Relaxed structures from a DFT study of Ge on Si's site at the intrinsic stacking fault on (111) in SiC (F-43m)

They can include metastable forms, forms that only their symmetry keeps from distorting, and reference structures, such as a clean host or a free molecule. Many lattices were held, and may come from another functional. Learned potentials proposed many of the starting structures, and made any amorphous part.

A periodic cell with the fault and a point defect at one site (132 C, 1 Ge and 131 Si atoms), relaxed in r2SCAN:
264
Lattice="9.2362 -5.3325 0 0 10.6651 0 0 0 27.6685" pbc="T T T"
C 4.619 -2.667 1.878
C 7.698 -2.667 1.878
C 0.001 0 1.878
C 3.08 0 1.878
C 6.159 0 1.878
C 1.54 2.666 1.879
C 4.619 2.666 1.878
C 7.698 2.666 1.878
C 0.001 5.332 1.878
C 3.08 5.332 1.878
C 6.158 5.332 1.878
C 1.54 7.998 1.878
Si 6.159 -3.555 2.505
Si 1.54 -0.889 2.505
Si 4.619 -0.889 2.505
Si 7.698 -0.889 2.505
Si 0.001 1.777 2.505
Si 3.08 1.777 2.505
Si 6.158 1.777 2.505
Si 1.541 4.443 2.505
Si 4.619 4.443 2.505
Si 7.698 4.443 2.505
Si 0.001 7.11 2.505
Si 3.08 7.11 2.505
C 6.159 -3.555 4.391
C 1.54 -0.889 4.391
C 4.619 -0.889 4.391
C 7.698 -0.889 4.391
C 0.001 1.777 4.391
C 3.08 1.777 4.392
C 6.158 1.777 4.391
C 1.54 4.443 4.391
C 4.619 4.443 4.391
C 7.698 4.443 4.391
C 0.001 7.11 4.391
C 3.08 7.11 4.391
Si 7.698 -4.444 5.018
Si 3.08 -1.778 5.018
Si 6.158 -1.778 5.018
Si 1.54 0.888 5.018
Si 4.619 0.888 5.019
Si 7.698 0.888 5.018
Si 0.001 3.555 5.018
Si 3.08 3.555 5.019
Si 6.158 3.554 5.018
Si 1.54 6.221 5.018
Si 4.619 6.221 5.018
Si 0.001 8.887 5.018
C 7.698 -4.444 6.904
C 3.08 -1.778 6.904
C 6.158 -1.778 6.904
C 1.54 0.888 6.905
C 4.619 0.888 6.905
C 7.697 0.888 6.903
C 0.001 3.555 6.904
C 3.079 3.555 6.905
C 6.158 3.554 6.904
C 1.54 6.221 6.904
C 4.619 6.221 6.904
C 0.001 8.887 6.903
Si 4.619 -2.667 7.53
Si 7.697 -2.666 7.53
Si 0.001 -0.001 7.531
Si 3.079 0 7.532
Si 6.158 0 7.531
Si 1.54 2.666 7.532
Si 4.618 2.666 7.532
Si 7.698 2.666 7.53
Si 0 5.332 7.53
Si 3.08 5.332 7.531
Si 6.159 5.332 7.53
Si 1.54 7.998 7.53
C 7.696 -2.666 9.415
C 0 0 9.416
C 3.079 0 9.418
C 6.158 0 9.416
C 1.54 2.666 9.418
C 4.618 2.666 9.418
C 7.698 2.667 9.415
C -0.001 5.333 9.415
C 3.079 5.332 9.416
C 6.159 5.333 9.415
C 1.54 7.997 9.415
C 4.618 7.997 9.415
Si 6.158 -3.555 10.042
Si 9.235 -3.555 10.041
Si 4.619 -0.891 10.041
Si 7.697 -0.889 10.043
Si 3.079 1.777 10.047
Si 6.16 1.778 10.041
Si 1.538 4.445 10.041
Si 4.62 4.445 10.041
Si 7.698 4.444 10.043
Si 0 7.11 10.042
Si 3.079 7.11 10.043
Si 1.539 9.774 10.041
C 6.158 -3.555 11.927
C 9.233 -3.554 11.924
C 4.619 -0.893 11.924
C 7.698 -0.889 11.929
C 3.079 1.777 11.939
C 6.162 1.778 11.924
C 1.537 4.446 11.924
C 4.621 4.446 11.924
C 7.697 4.443 11.929
C 0 7.11 11.927
C 3.079 7.11 11.929
C 1.539 9.772 11.924
Si 3.079 -1.777 12.56
Si 6.159 -1.78 12.56
Si 1.53 0.883 12.552
Si 4.628 0.883 12.552
Si 7.699 0.888 12.56
Si 0.001 3.554 12.56
Si 3.079 3.566 12.552
Si 6.157 3.554 12.56
Si 9.235 3.553 12.56
Si 1.539 6.223 12.56
Si 4.619 6.223 12.561
Si 7.695 6.221 12.56
C 1.485 0.856 14.432
C 4.673 0.857 14.432
C 3.079 3.618 14.432
C 3.079 -1.775 14.453
C 6.165 -1.785 14.452
C 7.706 0.886 14.452
C 9.229 3.548 14.452
C 0.003 3.553 14.453
C 6.155 3.553 14.453
C 1.537 6.23 14.452
C 4.621 6.23 14.452
C 7.688 6.218 14.452
Si 6.158 -3.556 15.084
Si 9.223 -3.559 15.083
Si 4.629 -0.9 15.083
Si 7.7 -0.891 15.083
Ge 3.079 1.777 15.093
Si 6.172 1.774 15.084
Si 7.695 4.442 15.084
Si 1.536 4.457 15.084
Si 4.622 4.457 15.084
Si 0 7.11 15.084
Si 3.079 7.113 15.084
Si 1.529 9.765 15.083
C 6.158 -3.555 16.977
C 1.539 -0.889 16.977
C 4.62 -0.889 16.977
C 7.698 -0.89 16.976
C 0.001 1.776 16.977
C 6.158 1.776 16.977
C 1.541 4.444 16.977
C 4.618 4.444 16.977
C 7.697 4.443 16.976
C 0.001 7.109 16.977
C 3.079 7.111 16.976
C 3.079 1.777 17.051
Si 3.079 -1.777 17.603
Si 6.159 -1.778 17.604
Si 1.533 0.884 17.621
Si 4.626 0.884 17.62
Si 7.698 0.888 17.604
Si 0.001 3.554 17.603
Si 3.079 3.563 17.62
Si 6.157 3.554 17.603
Si 1.54 6.222 17.604
Si 4.619 6.222 17.604
Si 7.697 6.22 17.604
Si 0 8.887 17.604
C 3.079 -1.777 19.49
C 6.159 -1.778 19.491
C 1.535 0.885 19.502
C 4.624 0.885 19.502
C 7.698 0.887 19.491
C 0.001 3.554 19.49
C 3.079 3.56 19.502
C 6.158 3.554 19.49
C 1.54 6.222 19.491
C 4.618 6.222 19.491
C 7.697 6.22 19.491
C 0 8.887 19.491
Si 4.619 -2.666 20.118
Si 7.698 -2.668 20.118
Si 3.079 -0.002 20.123
Si 6.161 -0.002 20.124
Si 1.539 2.666 20.123
Si 4.62 2.666 20.123
Si 7.697 2.665 20.118
Si 0.001 5.332 20.118
Si 3.079 5.336 20.124
Si 6.157 5.332 20.119
Si 9.234 5.33 20.124
Si 1.54 7.999 20.118
C 4.619 -2.666 22.006
C 7.698 -2.667 22.006
C 3.079 -0.001 22.008
C 6.16 -0.002 22.009
C 1.54 2.666 22.008
C 4.619 2.666 22.008
C 7.697 2.665 22.006
C 0.001 5.332 22.006
C 3.08 5.334 22.009
C 6.158 5.332 22.006
C 9.235 5.331 22.009
C 1.54 7.999 22.006
Si 6.158 -3.555 22.633
Si 1.54 -0.89 22.634
Si 4.62 -0.889 22.634
Si 7.699 -0.89 22.634
Si 0 1.777 22.634
Si 3.079 1.777 22.635
Si 6.159 1.777 22.634
Si 1.54 4.444 22.634
Si 4.619 4.444 22.634
Si 7.696 4.442 22.634
Si 0.001 7.11 22.633
Si 3.08 7.111 22.634
C 6.158 -3.556 24.519
C 1.54 -0.889 24.52
C 4.619 -0.889 24.52
C 7.699 -0.89 24.52
C 0.001 1.777 24.52
C 3.08 1.777 24.521
C 6.159 1.777 24.52
C 1.54 4.444 24.521
C 4.619 4.443 24.521
C 7.697 4.443 24.521
C 0.001 7.11 24.519
C 3.08 7.11 24.52
Si 7.697 -4.444 25.147
Si 3.08 -1.778 25.148
Si 6.159 -1.778 25.147
Si 1.54 0.888 25.147
Si 4.619 0.888 25.147
Si 7.698 0.888 25.147
Si 0.001 3.554 25.148
Si 3.08 3.555 25.147
Si 6.158 3.554 25.148
Si 1.54 6.221 25.147
Si 4.619 6.221 25.147
Si 0.001 8.887 25.147
C 7.698 -4.444 27.033
C 3.08 -1.778 27.034
C 6.159 -1.778 27.034
C 1.54 0.888 27.034
C 4.619 0.888 27.034
C 7.698 0.888 27.034
C 0.001 3.554 27.034
C 3.08 3.555 27.034
C 6.158 3.554 27.034
C 1.54 6.221 27.034
C 4.619 6.221 27.034
C 0.001 8.887 27.034
Si 4.619 -2.667 27.661
Si 7.698 -2.667 27.66
Si 0.001 -0.001 27.66
Si 3.08 0 27.661
Si 6.159 -0.001 27.661
Si 1.54 2.666 27.661
Si 4.619 2.666 27.661
Si 7.698 2.666 27.661
Si 0.001 5.332 27.66
Si 3.08 5.332 27.66
Si 6.158 5.332 27.66
Si 1.54 7.998 27.66

A periodic cell with the fault and a point defect at one site (132 C, 1 Ge and 131 Si atoms), relaxed in r2SCAN:
264
Lattice="9.2362 -5.3325 0 0 10.6651 0 0 0 27.6685" pbc="T T T"
C 4.618 -2.666 1.877
C 7.697 -2.667 1.877
C 0.001 0 1.878
C 3.079 0 1.877
C 6.158 0 1.878
C 1.54 2.666 1.877
C 4.619 2.666 1.878
C 7.698 2.666 1.877
C 0 5.332 1.877
C 3.079 5.332 1.877
C 6.158 5.332 1.877
C 1.54 7.999 1.878
Si 6.158 -3.555 2.504
Si 1.54 -0.889 2.504
Si 4.618 -0.889 2.504
Si 7.697 -0.889 2.504
Si 0 1.777 2.504
Si 3.079 1.777 2.504
Si 6.158 1.777 2.505
Si 1.54 4.443 2.504
Si 4.619 4.444 2.504
Si 7.698 4.444 2.504
Si 0 7.109 2.504
Si 3.079 7.11 2.504
C 6.158 -3.555 4.391
C 1.54 -0.889 4.391
C 4.618 -0.889 4.39
C 7.697 -0.889 4.391
C 0.001 1.777 4.391
C 3.079 1.777 4.39
C 6.158 1.777 4.391
C 1.54 4.443 4.39
C 4.619 4.444 4.391
C 7.698 4.444 4.39
C 0.001 7.11 4.391
C 3.079 7.11 4.391
Si 7.697 -4.444 5.017
Si 3.079 -1.778 5.017
Si 6.157 -1.777 5.017
Si 1.54 0.889 5.018
Si 4.619 0.889 5.017
Si 7.698 0.888 5.018
Si 0.001 3.555 5.017
Si 3.079 3.555 5.017
Si 6.159 3.555 5.017
Si 1.54 6.22 5.017
Si 4.619 6.221 5.018
Si 0.001 8.887 5.017
C 7.698 -4.443 6.903
C 3.079 -1.778 6.904
C 6.156 -1.776 6.902
C 1.54 0.889 6.904
C 4.618 0.889 6.904
C 7.697 0.889 6.905
C 0 3.554 6.903
C 3.08 3.555 6.903
C 6.16 3.556 6.902
C 1.54 6.219 6.902
C 4.619 6.221 6.905
C 0.001 8.887 6.903
Si 4.618 -2.666 7.531
Si 7.694 -2.665 7.527
Si 0.001 0 7.531
Si 3.079 0 7.531
Si 6.157 0 7.531
Si 1.54 2.666 7.531
Si 4.622 2.668 7.527
Si 7.698 2.666 7.531
Si 0 5.331 7.531
Si 3.079 5.331 7.531
Si 6.159 5.333 7.531
Si 1.54 7.995 7.527
C 4.616 -2.666 9.418
C 7.69 -2.662 9.41
C 0.001 0.001 9.418
C 3.079 0 9.418
C 6.156 0.002 9.418
C 1.54 2.665 9.418
C 4.625 2.67 9.41
C 7.699 2.667 9.418
C 0 5.33 9.417
C 3.08 5.33 9.418
C 6.16 5.334 9.417
C 1.54 7.991 9.41
Si 6.155 -3.553 10.044
Si 9.227 -3.549 10.033
Si 4.617 -0.888 10.045
Si 7.694 -0.887 10.043
Si 3.089 1.783 10.033
Si 6.16 1.779 10.043
Si 1.54 4.442 10.045
Si 4.621 4.445 10.043
Si 7.698 4.445 10.045
Si 0 7.107 10.043
Si 3.079 7.107 10.043
Si 1.54 9.765 10.034
C 9.18 -3.522 11.907
C 4.616 -0.887 11.932
C 7.69 -0.882 11.93
C 3.136 1.811 11.908
C 6.167 1.781 11.93
C 9.235 1.768 11.93
C 1.54 4.441 11.932
C 7.7 4.446 11.932
C 4.626 4.45 11.93
C 3.081 7.1 11.93
C 6.149 7.114 11.93
C 1.54 9.711 11.908
Si 6.155 -1.775 12.564
Si 9.226 -1.767 12.562
Ge 1.54 0.889 12.564
Si 4.633 0.893 12.563
Si 7.697 0.889 12.563
Si 9.233 3.541 12.562
Si 3.09 3.566 12.562
Si 6.161 3.557 12.564
Si 1.54 6.218 12.564
Si 4.619 6.222 12.563
Si 7.683 6.226 12.562
Si 3.083 8.873 12.563
C 7.698 -4.443 14.455
C 3.079 -1.778 14.455
C 6.158 -1.777 14.456
C 1.54 0.889 14.524
C 4.618 0.89 14.455
C 7.697 0.889 14.455
C 0 3.555 14.455
C 3.08 3.554 14.455
C 6.158 3.555 14.456
C 1.54 6.221 14.455
C 4.619 6.222 14.455
C 0.002 8.888 14.455
Si 6.158 -3.555 15.087
Si 9.231 -3.551 15.101
Si 4.618 -0.888 15.087
Si 7.697 -0.888 15.087
Si 3.086 1.781 15.102
Si 6.159 1.778 15.087
Si 1.54 4.443 15.086
Si 4.619 4.444 15.087
Si 7.698 4.444 15.086
Si 0 7.11 15.087
Si 3.079 7.109 15.087
Si 1.54 9.769 15.102
C 6.158 -3.555 16.978
C 9.233 -3.553 16.989
C 4.618 -0.888 16.979
C 7.697 -0.888 16.978
C 3.083 1.78 16.989
C 6.159 1.778 16.978
C 1.54 4.443 16.979
C 4.619 4.444 16.978
C 7.699 4.444 16.978
C 0.001 7.11 16.978
C 3.08 7.109 16.978
C 1.54 9.772 16.989
Si 7.696 -4.444 17.609
Si 3.08 -1.779 17.609
Si 6.158 -1.777 17.604
Si 1.54 0.889 17.608
Si 4.621 0.889 17.609
Si 7.698 0.889 17.605
Si 0 3.557 17.608
Si 3.081 3.557 17.608
Si 6.159 3.556 17.605
Si 1.54 6.221 17.605
Si 4.619 6.221 17.605
Si 0 8.886 17.609
C 3.08 -1.778 19.493
C 6.158 -1.778 19.491
C 1.54 0.889 19.493
C 4.62 0.888 19.493
C 7.698 0.889 19.491
C 0.001 3.556 19.493
C 3.08 3.556 19.493
C 6.158 3.555 19.491
C 1.54 6.221 19.491
C 4.619 6.221 19.491
C 7.696 6.22 19.493
C -0.001 8.887 19.493
Si 4.619 -2.667 20.12
Si 7.698 -2.666 20.119
Si 0 0 20.12
Si 3.08 0 20.12
Si 6.159 -0.001 20.119
Si 1.54 2.667 20.12
Si 4.619 2.666 20.119
Si 7.697 2.666 20.12
Si 0.001 5.333 20.12
Si 3.079 5.333 20.12
Si 6.157 5.332 20.12
Si 1.54 7.999 20.119
C 4.619 -2.667 22.006
C 7.697 -2.666 22.006
C 0 0 22.006
C 3.079 0 22.006
C 6.159 -0.001 22.006
C 1.54 2.666 22.006
C 4.619 2.666 22.006
C 7.697 2.666 22.006
C 0.001 5.333 22.006
C 3.079 5.333 22.006
C 6.158 5.332 22.006
C 1.54 7.999 22.006
Si 6.158 -3.555 22.633
Si 1.54 -0.889 22.633
Si 4.619 -0.889 22.633
Si 7.698 -0.889 22.633
Si 0.001 1.777 22.633
Si 3.079 1.777 22.633
Si 6.158 1.777 22.633
Si 1.54 4.444 22.633
Si 4.618 4.444 22.633
Si 7.697 4.443 22.633
Si 0.001 7.11 22.633
Si 3.079 7.11 22.633
C 6.158 -3.555 24.519
C 1.54 -0.889 24.519
C 4.619 -0.889 24.519
C 7.698 -0.889 24.519
C 0.001 1.777 24.519
C 3.079 1.777 24.519
C 6.158 1.777 24.519
C 1.54 4.444 24.519
C 4.619 4.444 24.519
C 7.697 4.444 24.519
C 0.001 7.11 24.519
C 3.079 7.11 24.519
Si 7.697 -4.444 25.146
Si 3.079 -1.778 25.146
Si 6.158 -1.778 25.146
Si 1.54 0.889 25.146
Si 4.619 0.889 25.146
Si 7.697 0.888 25.146
Si 0.001 3.555 25.146
Si 3.079 3.555 25.146
Si 6.158 3.555 25.146
Si 1.54 6.221 25.146
Si 4.619 6.221 25.146
Si 0.001 8.887 25.146
C 7.697 -4.444 27.033
C 3.079 -1.778 27.033
C 6.158 -1.778 27.033
C 1.54 0.888 27.033
C 4.619 0.889 27.033
C 7.697 0.888 27.033
C 0 3.555 27.033
C 3.079 3.555 27.033
C 6.158 3.555 27.033
C 1.54 6.221 27.033
C 4.619 6.221 27.033
C 0 8.887 27.033
Si 4.618 -2.666 27.659
Si 7.697 -2.666 27.659
Si 0 0 27.66
Si 3.079 0 27.659
Si 6.158 0 27.66
Si 1.54 2.666 27.659
Si 4.619 2.666 27.659
Si 7.697 2.666 27.659
Si 0 5.332 27.659
Si 3.079 5.332 27.659
Si 6.158 5.332 27.659
Si 1.54 7.998 27.659

A periodic cell with the fault and a point defect at one site (132 C, 1 Ge and 131 Si atoms), relaxed in r2SCAN:
264
Lattice="9.2362 -5.3325 0 0 10.6651 0 0 0 27.6685" pbc="T T T"
C 4.619 -2.667 1.879
C 7.698 -2.667 1.88
C 0.001 -0.001 1.879
C 3.079 -0.001 1.88
C 6.158 -0.001 1.879
C 1.54 2.665 1.88
C 4.619 2.665 1.88
C 7.697 2.665 1.879
C 0.001 5.332 1.879
C 3.08 5.332 1.879
C 6.158 5.331 1.879
C 1.54 7.998 1.88
Si 6.158 -3.556 2.506
Si 1.54 -0.89 2.506
Si 4.619 -0.89 2.506
Si 7.698 -0.89 2.506
Si 0.001 1.776 2.506
Si 3.079 1.776 2.506
Si 6.158 1.776 2.506
Si 1.54 4.443 2.506
Si 4.619 4.443 2.506
Si 7.698 4.443 2.506
Si 0.001 7.109 2.506
Si 3.08 7.109 2.506
C 6.158 -3.556 4.392
C 1.54 -0.89 4.392
C 4.619 -0.89 4.392
C 7.698 -0.89 4.392
C 0.001 1.777 4.392
C 3.079 1.777 4.392
C 6.158 1.776 4.392
C 1.54 4.443 4.392
C 4.619 4.443 4.392
C 7.698 4.443 4.392
C 0.001 7.109 4.392
C 3.08 7.109 4.392
Si 7.698 -4.445 5.019
Si 3.079 -1.779 5.019
Si 6.158 -1.778 5.019
Si 1.54 0.888 5.019
Si 4.619 0.888 5.019
Si 7.698 0.888 5.019
Si 0.001 3.554 5.019
Si 3.08 3.554 5.019
Si 6.158 3.554 5.019
Si 1.54 6.22 5.019
Si 4.619 6.22 5.019
Si 0.001 8.886 5.019
C 7.698 -4.444 6.905
C 3.079 -1.778 6.905
C 6.158 -1.778 6.905
C 1.54 0.888 6.905
C 4.618 0.888 6.905
C 7.697 0.888 6.904
C 0.001 3.554 6.905
C 3.079 3.554 6.905
C 6.158 3.554 6.905
C 1.54 6.22 6.905
C 4.619 6.22 6.904
C 0.001 8.887 6.905
Si 4.619 -2.667 7.531
Si 7.697 -2.667 7.531
Si 0.001 -0.001 7.532
Si 3.079 -0.001 7.532
Si 6.158 -0.001 7.531
Si 1.54 2.665 7.532
Si 4.619 2.665 7.531
Si 7.698 2.665 7.531
Si 0 5.332 7.531
Si 3.08 5.332 7.531
Si 6.158 5.332 7.531
Si 1.54 7.998 7.531
C 4.618 -2.667 9.416
C 7.697 -2.667 9.417
C 0.001 0 9.418
C 3.079 -0.001 9.418
C 6.158 0 9.416
C 1.54 2.665 9.418
C 4.618 2.666 9.417
C 7.698 2.666 9.416
C 0 5.332 9.416
C 3.079 5.332 9.416
C 6.158 5.332 9.416
C 1.54 7.998 9.417
Si 6.158 -3.555 10.042
Si 1.54 -0.889 10.044
Si 4.619 -0.89 10.042
Si 7.697 -0.889 10.042
Si 0 1.777 10.044
Si 3.079 1.777 10.044
Si 6.158 1.777 10.042
Si 1.54 4.444 10.042
Si 4.619 4.443 10.042
Si 7.697 4.443 10.042
Si 0 7.109 10.042
Si 3.079 7.109 10.043
C 6.157 -3.555 11.927
C 1.54 -0.889 11.93
C 4.619 -0.89 11.927
C 7.696 -0.889 11.927
C 0 1.777 11.93
C 3.079 1.777 11.93
C 6.158 1.778 11.927
C 1.539 4.444 11.927
C 4.618 4.444 11.927
C 7.696 4.443 11.927
C 0 7.109 11.927
C 3.079 7.109 11.927
Si 3.08 -1.779 12.558
Si 6.158 -1.778 12.56
Si 1.54 0.888 12.564
Si 4.62 0.888 12.558
Si 7.697 0.888 12.559
Si 0 3.557 12.558
Si 3.079 3.557 12.558
Si 6.157 3.555 12.56
Si 9.235 3.553 12.558
Si 1.539 6.221 12.56
Si 4.618 6.221 12.559
Si 7.695 6.22 12.558
C 9.235 -1.774 14.446
C 4.623 0.887 14.446
C 7.697 0.888 14.45
C 3.08 3.559 14.447
C 9.233 3.552 14.447
C 4.618 6.221 14.45
C 7.693 6.22 14.446
C 3.082 8.884 14.446
C 6.158 -1.778 14.451
C 1.539 0.888 14.461
C 6.158 3.555 14.451
C 1.539 6.221 14.452
Si 9.227 -3.55 15.073
Si 4.618 -0.889 15.081
Si 7.696 -0.887 15.082
Si 3.089 1.782 15.073
Si 6.16 1.777 15.082
Si 1.539 4.443 15.081
Si 4.619 4.445 15.082
Si 7.697 4.444 15.081
Si -0.001 7.108 15.082
Si 3.08 7.107 15.082
Si 6.155 7.11 15.082
Si 1.539 9.765 15.073
C 9.181 -3.524 16.954
C 4.616 -0.888 16.974
C 7.691 -0.883 16.974
C 3.135 1.809 16.953
C 6.167 1.779 16.974
C 9.234 1.768 16.975
C 1.54 4.441 16.974
C 4.625 4.45 16.974
C 7.699 4.444 16.974
C 3.081 7.101 16.975
C 6.149 7.112 16.974
C 1.54 9.712 16.954
Si 6.156 -1.777 17.601
Si 9.228 -1.767 17.601
Ge 1.54 0.889 17.609
Si 4.633 0.89 17.601
Si 7.697 0.888 17.602
Si 9.231 3.541 17.601
Si 3.088 3.566 17.601
Si 6.16 3.556 17.601
Si 1.54 6.218 17.602
Si 4.618 6.221 17.602
Si 7.683 6.223 17.601
Si 3.084 8.874 17.601
C 3.08 -1.778 19.489
C 6.158 -1.779 19.488
C 4.618 0.887 19.489
C 7.697 0.888 19.49
C 0.001 3.554 19.489
C 3.079 3.554 19.489
C 6.158 3.554 19.489
C 1.54 6.221 19.489
C 4.618 6.221 19.49
C 7.697 6.22 19.489
C 0 8.887 19.489
C 1.54 0.888 19.564
Si 4.619 -2.667 20.118
Si 7.698 -2.667 20.118
Si 3.086 -0.004 20.134
Si 6.158 -0.002 20.118
Si 1.54 2.673 20.134
Si 4.618 2.665 20.118
Si 7.697 2.665 20.118
Si 0.001 5.332 20.118
Si 3.079 5.332 20.118
Si 6.157 5.331 20.118
Si 9.23 5.328 20.134
Si 1.54 7.998 20.117
C 4.619 -2.667 22.006
C 7.698 -2.668 22.005
C 3.084 -0.003 22.017
C 6.159 -0.002 22.006
C 1.54 2.671 22.017
C 4.618 2.665 22.005
C 7.696 2.665 22.006
C 0.001 5.332 22.006
C 3.079 5.332 22.006
C 6.157 5.331 22.006
C 9.232 5.329 22.017
C 1.54 7.999 22.005
Si 4.621 -0.891 22.638
Si 7.698 -0.89 22.633
Si 0 1.777 22.637
Si 3.08 1.777 22.637
Si 6.157 1.776 22.633
Si 1.54 4.447 22.639
Si 4.618 4.443 22.633
Si 7.694 4.441 22.638
Si 0 7.11 22.633
Si 3.079 7.11 22.633
Si 6.158 7.109 22.633
Si 1.54 9.775 22.637
C 6.158 -3.556 24.52
C 4.621 -0.891 24.524
C 7.698 -0.89 24.52
C 0 1.777 24.523
C 3.08 1.777 24.523
C 6.158 1.776 24.52
C 1.54 4.445 24.524
C 4.618 4.443 24.52
C 7.695 4.441 24.524
C 0 7.11 24.519
C 3.079 7.11 24.52
C 1.54 9.775 24.523
Si 3.08 -1.779 25.149
Si 6.16 -1.779 25.149
Si 1.54 0.888 25.149
Si 4.619 0.887 25.149
Si 7.698 0.888 25.147
Si 0.001 3.554 25.149
Si 3.079 3.555 25.149
Si 6.157 3.553 25.149
Si 1.54 6.222 25.149
Si 4.619 6.221 25.147
Si 7.697 6.22 25.148
Si 0 8.886 25.149
C 7.697 -4.445 27.035
C 3.08 -1.779 27.035
C 6.159 -1.779 27.035
C 1.54 0.888 27.035
C 4.619 0.887 27.035
C 7.698 0.887 27.034
C 0.001 3.554 27.035
C 3.079 3.554 27.035
C 6.157 3.553 27.035
C 1.54 6.221 27.035
C 4.619 6.22 27.034
C 0 8.886 27.035
Si 4.619 -2.667 27.661
Si 7.698 -2.668 27.662
Si 3.08 -0.001 27.662
Si 6.158 -0.001 27.661
Si 1.54 2.665 27.662
Si 4.619 2.665 27.662
Si 7.697 2.665 27.661
Si 0.001 5.332 27.661
Si 3.079 5.332 27.661
Si 6.158 5.331 27.661
Si 1.54 7.998 27.662
Si 0 10.664 27.662
